Relaxed surfaces of Sr2NiWO6 (I4/m)

Miller indices refer to the conventional cell with roughly a = 5.5 Å, c = 7.9 Å. A slab's termination, or an adsorbate's site, needn't be the most stable one. Unless it was free, the lattice is the bulk crystal's, which may come from another functional.

A (101) slab with OH added as an adsorbate (1 H, 4 Ni, 25 O, 8 Sr and 4 W atoms, net moment 1 μB), relaxed in r2SCAN with the first 11 atoms held:
42
Lattice="5.5456 0 0 0 9.685 0 0 0 24.493" pbc="T T F"
Ni 5.439 0.014 7.033
O 3.749 0.506 7.407
O 0.264 7.982 7.505
O 4.099 5.842 7.623
O 1.16 1.143 7.68
O 3.044 3.115 7.695
Sr 5.513 3.328 7.717
O 1.263 5.45 7.69
Sr 2.754 7.926 7.815
W 5.533 6.378 8.594
W 2.759 1.638 8.715
O 4.326 2.046 9.712
Sr 2.751 4.865 9.807
O 5.342 4.867 9.811
O 1.423 7.134 9.792
O 4.301 7.416 9.766
O 2.585 9.669 9.816
O 1.608 2.548 9.905
Sr 0.037 9.569 10.122
Ni 5.51 3.162 11.016
Ni 2.786 8.013 11.006
O 2.896 6.358 11.948
O 3.849 3.781 12.024
Sr 5.525 6.461 11.988
O 0.168 1.47 12.185
Sr 2.764 1.505 12.231
O 1.171 4.224 12.225
O 1.253 8.674 12.214
O 4.076 8.934 12.169
W 2.706 4.741 13.244
W 0.018 9.666 13.458
O 4.262 5.49 14.044
Sr 2.781 8.082 14.183
O 4.26 0.902 14.316
O 2.54 3.329 14.341
O 1.603 5.93 14.262
O 1.439 0.548 14.399
Sr 5.499 3.154 14.477
O 5.319 8.044 14.459
Ni 5.53 6.266 15.22
O 0.091 4.786 16.392
H 4.959 4.795 17.073

A (101) slab with OH added as an adsorbate (1 H, 4 Ni, 25 O, 8 Sr and 4 W atoms, net moment 1 μB), relaxed in r2SCAN with the first 11 atoms held:
42
Lattice="5.5456 0 0 0 9.685 0 0 0 24.493" pbc="T T F"
Ni 5.439 0.014 7.033
O 3.749 0.506 7.407
O 0.264 7.982 7.505
O 4.099 5.842 7.623
O 1.16 1.143 7.68
O 3.044 3.115 7.695
Sr 5.513 3.328 7.717
O 1.263 5.45 7.69
Sr 2.754 7.926 7.815
W 5.533 6.378 8.594
W 2.759 1.638 8.715
O 4.319 2.048 9.702
Sr 2.741 4.874 9.837
O 5.348 4.879 9.803
O 1.475 7.135 9.812
O 4.33 7.424 9.752
O 2.581 9.64 9.829
O 1.603 2.532 9.907
Sr 0.004 9.588 10.125
Ni 5.493 3.178 11.017
Ni 2.741 8.039 10.955
O 2.894 6.445 11.949
O 3.818 3.827 11.98
Sr 5.488 6.478 11.996
O 3.983 8.94 12.11
O 0.119 1.487 12.192
Sr 2.734 1.531 12.224
O 1.158 4.256 12.212
O 1.181 8.705 12.197
W 2.69 4.769 13.236
W 5.521 9.666 13.448
O 4.266 5.451 14.041
Sr 2.755 8.102 14.142
O 4.166 0.861 14.279
O 2.523 3.336 14.304
O 1.603 5.945 14.266
O 1.351 0.578 14.419
O 5.283 8.032 14.421
Sr 5.472 3.145 14.475
Ni 5.521 6.261 15.222
O 0.096 4.767 16.388
H 4.994 4.788 17.097

A (101) slab with O added as an adsorbate (4 Ni, 25 O, 8 Sr and 4 W atoms), relaxed in r2SCAN with the first 11 atoms held:
41
Lattice="5.5456 0 0 0 9.685 0 0 0 24.493" pbc="T T F"
Ni 5.439 0.014 7.033
O 3.749 0.506 7.407
O 0.264 7.982 7.505
O 4.099 5.842 7.623
O 1.16 1.143 7.68
O 3.044 3.115 7.695
Sr 5.513 3.328 7.717
O 1.263 5.45 7.69
Sr 2.754 7.926 7.815
W 5.533 6.378 8.594
W 2.759 1.638 8.715
O 4.311 2.083 9.728
Sr 2.754 4.843 9.691
O 4.31 7.437 9.732
O 2.591 0.026 9.828
O 5.326 4.869 9.844
O 1.413 7.103 9.803
O 1.599 2.577 9.888
Sr 0.043 9.573 10.109
Ni 2.813 8.003 10.995
Ni 5.539 3.143 11.068
O 3.102 6.129 11.818
Sr 0.053 6.516 11.943
O 0.166 1.417 12.099
Sr 2.777 1.407 12.099
O 4.198 8.814 12.249
O 1.357 8.711 12.294
O 3.906 3.584 12.406
O 1.279 4.14 12.36
W 2.807 4.939 13.207
W 0.047 9.645 13.439
O 1.751 6.38 13.897
O 4.222 0.909 14.243
O 4.364 5.489 14.157
O 1.404 0.793 14.349
Sr 5.521 3.044 14.337
Sr 2.871 8.425 14.454
O 5.421 8.152 14.628
O 2.152 4.099 14.929
Ni 0.308 6.244 15.057
O 1.141 4.678 15.811

A (101) slab with O added as an adsorbate (4 Ni, 25 O, 8 Sr and 4 W atoms), relaxed in r2SCAN with the first 11 atoms held:
41
Lattice="5.5456 0 0 0 9.685 0 0 0 24.493" pbc="T T F"
Ni 5.439 0.014 7.033
O 3.749 0.506 7.407
O 0.264 7.982 7.505
O 4.099 5.842 7.623
O 1.16 1.143 7.68
O 3.044 3.115 7.695
Sr 5.513 3.328 7.717
O 1.263 5.45 7.69
Sr 2.754 7.926 7.815
W 5.533 6.378 8.594
W 2.759 1.638 8.715
O 4.339 2.072 9.695
Sr 2.769 4.869 9.709
O 2.6 0.032 9.846
O 5.357 4.864 9.842
O 1.378 7.147 9.78
O 4.276 7.394 9.752
O 1.625 2.581 9.915
Sr 0.024 9.535 10.104
Ni 5.524 3.12 11.039
Ni 2.776 7.97 11.022
O 2.826 6.164 11.869
Sr 5.545 6.463 11.917
O 0.103 1.384 12.089
Sr 2.768 1.422 12.158
O 3.935 3.731 12.21
O 1.33 8.67 12.307
O 4.186 8.777 12.269
O 1.179 4.003 12.474
W 2.721 4.748 13.228
W 0.026 9.655 13.432
O 4.142 5.971 13.989
O 1.554 6.126 14.123
O 1.386 0.795 14.326
O 4.21 0.866 14.276
Sr 2.826 8.208 14.36
Sr 5.47 3.034 14.576
O 2.822 3.691 14.667
O 5.488 8.145 14.675
Ni 0.018 6.288 15.037
O 0.025 5.05 16.118

A (101) slab with O2H added as an adsorbate (1 H, 4 Ni, 26 O, 8 Sr and 4 W atoms, net moment 1 μB), relaxed in r2SCAN with the first 11 atoms held:
43
Lattice="5.5456 0 0 0 9.685 0 0 0 24.493" pbc="T T F"
Ni 5.439 0.014 7.033
O 3.749 0.506 7.407
O 0.264 7.982 7.505
O 4.099 5.842 7.623
O 1.16 1.143 7.68
O 3.044 3.115 7.695
Sr 5.513 3.328 7.717
O 1.263 5.45 7.69
Sr 2.754 7.926 7.815
W 5.533 6.378 8.594
W 2.759 1.638 8.715
O 4.355 2.068 9.683
Sr 2.76 4.89 9.733
O 2.635 0.008 9.787
O 5.396 4.847 9.831
O 1.376 7.138 9.772
O 4.263 7.332 9.786
O 1.634 2.539 9.971
Sr 0.011 9.559 10.091
Ni 5.492 3.143 11.049
Ni 2.753 7.994 10.978
O 3.782 3.9 11.91
Sr 5.513 6.459 11.91
O 2.592 6.28 12.117
O 1.328 8.794 12.125
Sr 2.801 1.411 12.237
O 4.184 8.769 12.207
O 5.478 1.457 12.251
O 1.06 4.11 12.631
W 2.737 4.682 13.239
W 0.037 9.553 13.397
O 4.221 5.741 14.036
Sr 2.81 8.009 14.214
O 1.416 0.647 14.303
O 3.024 3.258 14.324
O 0.182 7.834 14.342
O 4.258 0.486 14.482
Sr 5.5 2.782 14.651
O 1.842 5.75 14.814
Ni 0.118 6.126 15.028
H 1.765 4.591 16.134
O 5.416 4.752 16.187
O 1.072 4.031 16.571

A (101) slab with O2H added as an adsorbate (1 H, 4 Ni, 26 O, 8 Sr and 4 W atoms, net moment 1 μB), relaxed in r2SCAN with the first 11 atoms held:
43
Lattice="5.5456 0 0 0 9.685 0 0 0 24.493" pbc="T T F"
Ni 5.439 0.014 7.033
O 3.749 0.506 7.407
O 0.264 7.982 7.505
O 4.099 5.842 7.623
O 1.16 1.143 7.68
O 3.044 3.115 7.695
Sr 5.513 3.328 7.717
O 1.263 5.45 7.69
Sr 2.754 7.926 7.815
W 5.533 6.378 8.594
W 2.759 1.638 8.715
O 4.331 2.084 9.701
Sr 2.769 4.872 9.716
O 2.603 0.034 9.843
O 1.377 7.152 9.773
O 4.271 7.382 9.754
O 1.621 2.583 9.911
O 5.364 4.865 9.853
Sr 0.018 9.528 10.092
Ni 5.54 3.129 11.047
Ni 2.774 7.972 11.01
O 2.772 6.147 11.884
Sr 0.017 6.451 11.945
O 0.083 1.382 12.064
Sr 2.757 1.454 12.133
O 3.989 3.748 12.294
O 1.328 8.667 12.293
O 4.193 8.759 12.252
O 1.271 3.934 12.514
W 2.759 4.808 13.282
W 0.012 9.651 13.405
O 4.16 6.035 13.965
O 4.183 0.85 14.242
O 1.522 6.047 14.231
O 1.37 0.825 14.283
Sr 2.799 8.198 14.315
Sr 5.468 2.987 14.432
O 5.511 8.185 14.681
O 2.971 3.805 14.798
Ni 5.525 6.393 15.144
H 3.555 4.664 16.081
O 5.436 4.889 16.122
O 4.171 5.165 16.71

A (101) slab (4 Ni, 24 O, 8 Sr and 4 W atoms), relaxed in r2SCAN with the first 11 atoms held:
40
Lattice="5.5456 0 0 0 9.685 0 0 0 24.493" pbc="T T F"
Ni 5.439 0.014 7.033
O 3.749 0.506 7.407
O 0.264 7.982 7.505
O 4.099 5.842 7.623
O 1.16 1.143 7.68
O 3.044 3.115 7.695
Sr 5.513 3.328 7.717
O 1.263 5.45 7.69
Sr 2.754 7.926 7.815
W 5.533 6.378 8.594
W 2.759 1.638 8.715
O 4.335 2.045 9.715
O 2.563 0.012 9.797
Sr 2.754 4.875 9.796
O 5.319 4.854 9.81
O 1.405 7.073 9.817
O 4.291 7.392 9.777
O 1.623 2.582 9.912
Sr 0.029 9.565 10.096
Ni 5.541 3.176 10.999
Ni 2.768 8.019 10.999
Sr 5.507 6.471 11.901
O 3.911 3.77 12.081
O 0.218 1.499 12.188
Sr 2.782 1.476 12.2
O 2.97 6.341 12.201
O 1.244 8.645 12.22
O 4.13 8.965 12.18
O 1.201 4.306 12.283
W 2.779 4.712 13.281
W 0.003 9.659 13.403
Sr 2.782 8.111 14.182
O 4.272 0.901 14.307
Sr 0.025 3.023 14.282
O 2.494 3.236 14.302
O 4.377 5.21 14.312
O 1.436 0.509 14.377
O 5.271 8.053 14.49
O 1.788 5.843 14.593
Ni 0.1 6.337 14.963
